Relaxed structures: F-43m BAs(110) on P-4m2 Ga2AsP(100) [zincblende (110)]

4 cells of BAs(110) on 3 of Ga2AsP(100), with [1-10] along [011]; the film is strained by +0.8% and +0.2% in the plane and +0.0% along its normal. The learned potential PET-MAD placed the film on the substrate, for up to three pairs of terminations. DFT then relaxed up to 6 Å on each side of the interface, with the rest of the substrate held and the rest of the film rigid, and the same atoms of each slab alone.

The strained slab of F-43m BAs(110) alone (56 As and 56 B atoms), relaxed in r2SCAN+rVV10:
112
Lattice="3.9122 5.5611 0 -7.8245 5.5611 0 0 0 35.84" pbc="T T F"
As -1.383 2.983 6.79
As -5.295 5.763 6.79
As 0.573 5.764 6.79
As -3.339 8.544 6.79
B 0.409 3.798 7.324
B -3.503 6.578 7.324
B 2.366 6.577 7.323
B -1.546 9.358 7.323
As 1.642 2.924 8.63
B -2.292 3.638 8.622
As -2.27 5.704 8.63
As 3.598 5.704 8.63
B -6.204 6.419 8.622
B -0.336 6.418 8.622
As -0.314 8.485 8.63
B -4.248 9.199 8.622
As -1.315 2.94 10.311
B 0.635 3.643 10.33
As -5.227 5.721 10.311
As 0.641 5.721 10.311
B -3.277 6.423 10.33
B 2.591 6.423 10.329
As -3.271 8.502 10.31
B -1.321 9.203 10.329
As 1.623 2.938 12.004
B -2.291 3.635 12.005
As -2.29 5.718 12.004
As 3.579 5.718 12.004
B -6.203 6.416 12.005
B -0.335 6.416 12.005
As -0.334 8.499 12.004
B -4.247 9.196 12.005
As -1.312 2.938 13.694
B 0.643 3.635 13.695
As -5.224 5.718 13.694
As 0.644 5.718 13.694
B -3.269 6.416 13.695
B 2.599 6.416 13.695
As -3.268 8.499 13.694
B -1.313 9.196 13.695
As 1.623 2.938 15.384
B -2.291 3.635 15.385
As -2.29 5.718 15.384
As 3.579 5.718 15.384
B -6.203 6.416 15.385
B -0.335 6.416 15.385
As -0.334 8.499 15.384
B -4.247 9.196 15.385
As -1.312 2.938 17.074
B 0.643 3.635 17.075
As -5.224 5.718 17.074
As 0.644 5.718 17.074
B -3.269 6.416 17.075
B 2.599 6.416 17.075
As -3.268 8.499 17.074
B -1.313 9.196 17.075
As 1.623 2.938 18.765
B -2.291 3.635 18.765
As -2.29 5.718 18.765
As 3.579 5.718 18.765
B -6.203 6.416 18.765
B -0.335 6.416 18.765
As -0.334 8.499 18.765
B -4.247 9.196 18.765
As -1.312 2.938 20.455
B 0.643 3.635 20.455
As -5.224 5.718 20.455
As 0.644 5.718 20.455
B -3.269 6.416 20.455
B 2.599 6.416 20.455
As -3.268 8.499 20.455
B -1.313 9.196 20.455
As 1.623 2.938 22.145
B -2.291 3.635 22.145
As -2.29 5.718 22.145
As 3.579 5.718 22.145
B -6.203 6.416 22.145
B -0.335 6.416 22.145
As -0.334 8.499 22.145
B -4.247 9.196 22.145
As -1.312 2.938 23.835
B 0.643 3.635 23.836
As -5.224 5.718 23.835
As 0.644 5.718 23.835
B -3.269 6.416 23.836
B 2.599 6.416 23.836
As -3.268 8.499 23.835
B -1.313 9.196 23.836
As 1.62 2.944 25.521
B -2.294 3.641 25.508
As -2.292 5.725 25.521
As 3.576 5.725 25.521
B -6.206 6.422 25.508
B -0.338 6.422 25.508
As -0.336 8.506 25.521
B -4.25 9.203 25.508
As -1.287 2.925 27.21
B 0.645 3.639 27.221
As -5.199 5.706 27.21
As 0.669 5.706 27.21
B -3.268 6.42 27.221
B 2.601 6.42 27.221
As -3.243 8.486 27.21
B -1.311 9.2 27.221
B -2.514 3.791 28.518
B -6.426 6.571 28.518
B -0.558 6.571 28.518
B -4.47 9.352 28.518
As 1.564 2.977 29.039
As -2.348 5.758 29.039
As 3.52 5.758 29.039
As -0.392 8.538 29.039

The interface (74 As, 56 B, 36 Ga and 18 P atoms), relaxed in r2SCAN+rVV10:
184
Lattice="3.9122 5.5611 0 -7.8245 5.5611 0 0 0 60.48" pbc="T T F"
P -1.956 2.947 7.416
P 1.956 2.947 7.416
P -1.956 8.508 7.416
Ga -0.001 1.808 7.957
Ga -3.914 7.369 7.957
Ga -0.001 7.369 7.957
Ga -1.951 4.116 9.484
Ga 1.961 4.116 9.484
As -3.907 5.553 9.528
As 0.005 5.552 9.528
Ga -1.951 9.678 9.484
As -3.907 11.114 9.528
Ga 0.002 1.443 11.499
P -1.955 2.796 11.485
P 1.958 2.796 11.485
Ga -3.91 7.005 11.499
Ga 0.002 7.005 11.499
P -1.955 8.357 11.485
As 0 0 13.446
Ga -1.956 4.122 13.446
Ga 1.956 4.122 13.446
As -3.912 5.561 13.446
As 0 5.561 13.446
Ga -1.956 9.683 13.446
Ga 0 1.439 15.402
P -1.956 2.781 15.402
P 1.956 2.781 15.402
Ga -3.912 7 15.402
Ga 0 7 15.402
P -1.956 8.342 15.402
As 0 0 17.358
Ga -1.956 4.122 17.358
Ga 1.956 4.122 17.358
As -3.912 5.561 17.358
As 0 5.561 17.358
Ga -1.956 9.683 17.358
Ga 0 1.439 19.314
P -1.956 2.781 19.314
P 1.956 2.781 19.314
Ga -3.912 7 19.314
Ga 0 7 19.314
P -1.956 8.342 19.314
As 0 0 21.27
Ga -1.956 4.122 21.27
Ga 1.956 4.122 21.27
As -3.912 5.561 21.27
As 0 5.561 21.27
Ga -1.956 9.683 21.27
Ga 0 1.439 23.226
P -1.956 2.781 23.226
P 1.956 2.781 23.226
Ga -3.912 7 23.226
Ga 0 7 23.226
P -1.956 8.342 23.226
Ga 1.965 4.146 25.117
Ga -1.976 4.201 25.116
As -3.9 11.099 25.147
As 0.013 5.57 25.176
As -3.942 5.585 25.259
Ga -1.947 9.643 25.253
Ga -0.075 1.545 26.99
P -2.018 2.842 27.024
P -5.888 8.302 26.977
Ga -0.014 7.003 27.129
P -1.964 8.277 27.243
Ga -3.948 6.976 27.303
As -3.776 11.021 28.692
Ga 2.059 4.1 28.827
As 0.196 5.554 29.038
Ga -1.368 3.675 29.076
As -4.282 5.735 29.477
Ga -1.973 9.114 29.496
B -0.144 6.308 30.945
B -2.033 3.546 31.014
B -5.509 6.478 31.022
As -0.051 8.355 30.995
As -5.493 8.527 30.976
As -2.142 5.623 31.113
As -7.454 5.697 31.062
B -3.502 9.18 31.079
B -0.881 0.84 32.594
As -0.856 2.899 32.598
B 1.141 3.596 32.607
As 1.049 5.651 32.581
B -4.757 3.556 32.757
As -4.767 5.667 32.782
B -2.876 6.379 32.829
As -2.771 8.443 32.801
B 0.143 6.359 34.344
As 0.076 0.114 34.353
As -3.752 2.878 34.388
B -1.799 3.572 34.353
As -1.803 5.647 34.402
B -5.799 6.375 34.394
As -5.771 8.456 34.356
B -3.82 9.157 34.399
B -0.861 0.803 36.06
As -0.859 2.886 36.059
B -4.773 3.584 36.06
B 1.095 3.584 36.06
As -4.771 5.667 36.059
As 1.097 5.667 36.059
B -2.817 6.364 36.06
As -2.815 8.448 36.059
As -3.793 2.886 37.749
B -1.839 3.584 37.75
As -7.705 5.667 37.749
As -1.837 5.667 37.749
B -5.751 6.364 37.75
B 0.117 6.364 37.75
As -5.749 8.448 37.749
B -3.795 9.145 37.75
B -0.861 0.803 39.44
As -0.859 2.886 39.439
B -4.773 3.584 39.44
B 1.095 3.584 39.44
As -4.771 5.667 39.439
As 1.097 5.667 39.439
B -2.817 6.364 39.44
As -2.815 8.448 39.439
As -3.793 2.886 41.129
B -1.839 3.584 41.13
As -7.705 5.667 41.129
As -1.837 5.667 41.129
B -5.751 6.364 41.13
B 0.117 6.364 41.13
As -5.749 8.448 41.129
B -3.795 9.145 41.13
B -0.861 0.803 42.82
As -0.859 2.886 42.819
B -4.773 3.584 42.82
B 1.095 3.584 42.82
As -4.771 5.667 42.819
As 1.097 5.667 42.819
B -2.817 6.364 42.82
As -2.815 8.448 42.819
As -3.793 2.886 44.509
B -1.839 3.584 44.51
As -7.705 5.667 44.509
As -1.837 5.667 44.509
B -5.751 6.364 44.51
B 0.117 6.364 44.51
As -5.749 8.448 44.509
B -3.795 9.145 44.51
B -0.861 0.803 46.2
As -0.859 2.886 46.199
B -4.773 3.584 46.2
B 1.095 3.584 46.2
As -4.771 5.667 46.199
As 1.097 5.667 46.199
B -2.817 6.364 46.2
As -2.815 8.448 46.199
As -3.793 2.886 47.889
B -1.839 3.584 47.89
As -7.705 5.667 47.889
As -1.837 5.667 47.889
B -5.751 6.364 47.89
B 0.117 6.364 47.89
As -5.749 8.448 47.889
B -3.795 9.145 47.89
B -0.864 0.809 49.563
As -0.862 2.893 49.576
B -4.776 3.59 49.563
B 1.092 3.59 49.563
As -4.774 5.674 49.576
As 1.094 5.674 49.576
B -2.82 6.371 49.563
As -2.818 8.454 49.576
As -3.769 2.874 51.265
B -1.837 3.588 51.275
As -7.681 5.654 51.265
As -1.813 5.654 51.265
B -5.749 6.368 51.275
B 0.119 6.368 51.275
As -5.725 8.435 51.265
B -3.793 9.149 51.275
B -1.083 0.959 52.572
B -4.995 3.739 52.572
B 0.873 3.739 52.572
B -3.039 6.52 52.572
As -0.917 2.925 53.094
As -4.83 5.706 53.094
As 1.039 5.706 53.094
As -2.874 8.487 53.094
